Relaxed point defects in Co13Pt3 (P-6m2)

Each is one defect in a periodic cell, named by the atoms that it adds and removes. Nearby atoms may have rearranged, and its site needn't be the most stable one. Unless it was free, the lattice is the bulk crystal's, which may come from another functional.

One interstitial F atom (Co52FPt12, net moment 103.8 μB), relaxed in r2SCAN with the lattice free:
65
Lattice="5.1597 0 8.2765 5.1597 0 -8.2765 -5.1597 8.9754 0.0001" pbc="T T T"
Co 5.164 1.389 -6.272
Co 3.805 3.753 -6.3
Co 2.567 5.938 -6.23
Co 1.268 8.23 -6.238
Pt 5.164 2.988 -4.225
Co 2.584 3.08 -4.15
Co 3.802 5.184 -4.185
Pt 2.584 7.463 -4.15
Co 3.936 0.694 -4.144
Co 6.392 0.694 -4.144
Co 1.366 5.184 -4.116
Co 0.004 7.575 -4.122
Co 5.164 1.424 -2.198
Pt 2.572 1.474 -2.095
Pt 7.756 1.474 -2.095
Co 3.881 3.762 -2.099
Co 6.447 3.762 -2.099
Co 2.601 5.938 -2.071
Pt 0.004 5.981 -2.051
Pt 5.164 5.994 -2.123
Co 3.9 8.23 -2.063
Co 1.363 3.754 -2.001
Co -1.306 8.225 -2.044
Co 1.314 8.225 -2.044
F 5.164 1.514 -0.012
Co -1.158 2.239 -0.012
Co 1.166 2.239 -0.012
Co 3.481 2.596 -0.012
Co 6.847 2.596 -0.012
Co 0.004 4.417 -0.012
Co 5.164 4.514 -0.012
Co -2.518 4.632 -0.012
Co 2.526 4.632 -0.012
Co -1.427 6.72 -0.012
Co 1.435 6.72 -0.012
Co -3.873 6.782 -0.012
Co 3.882 6.782 -0.012
Co 0.004 8.519 -0.012
Co -2.628 8.886 -0.012
Co 2.636 8.886 -0.012
Co 5.164 8.951 -0.012
Co 1.363 3.753 1.977
Co 2.601 5.938 2.047
Pt 0.004 5.981 2.027
Co -1.306 8.225 2.02
Co 1.314 8.225 2.02
Co 3.9 8.23 2.039
Pt 2.571 1.474 2.071
Pt 7.756 1.474 2.071
Co 3.881 3.762 2.074
Co 6.447 3.762 2.074
Pt 5.164 5.994 2.099
Co 5.164 1.424 2.174
Co 3.936 0.694 4.12
Co 6.392 0.694 4.12
Co 2.584 3.081 4.126
Co 1.366 5.184 4.092
Pt 2.584 7.463 4.126
Co 0.004 7.575 4.098
Pt 5.164 2.989 4.201
Co 3.802 5.184 4.161
Co 5.164 1.389 6.248
Co 2.567 5.938 6.206
Co 1.268 8.23 6.214
Co 3.805 3.754 6.275
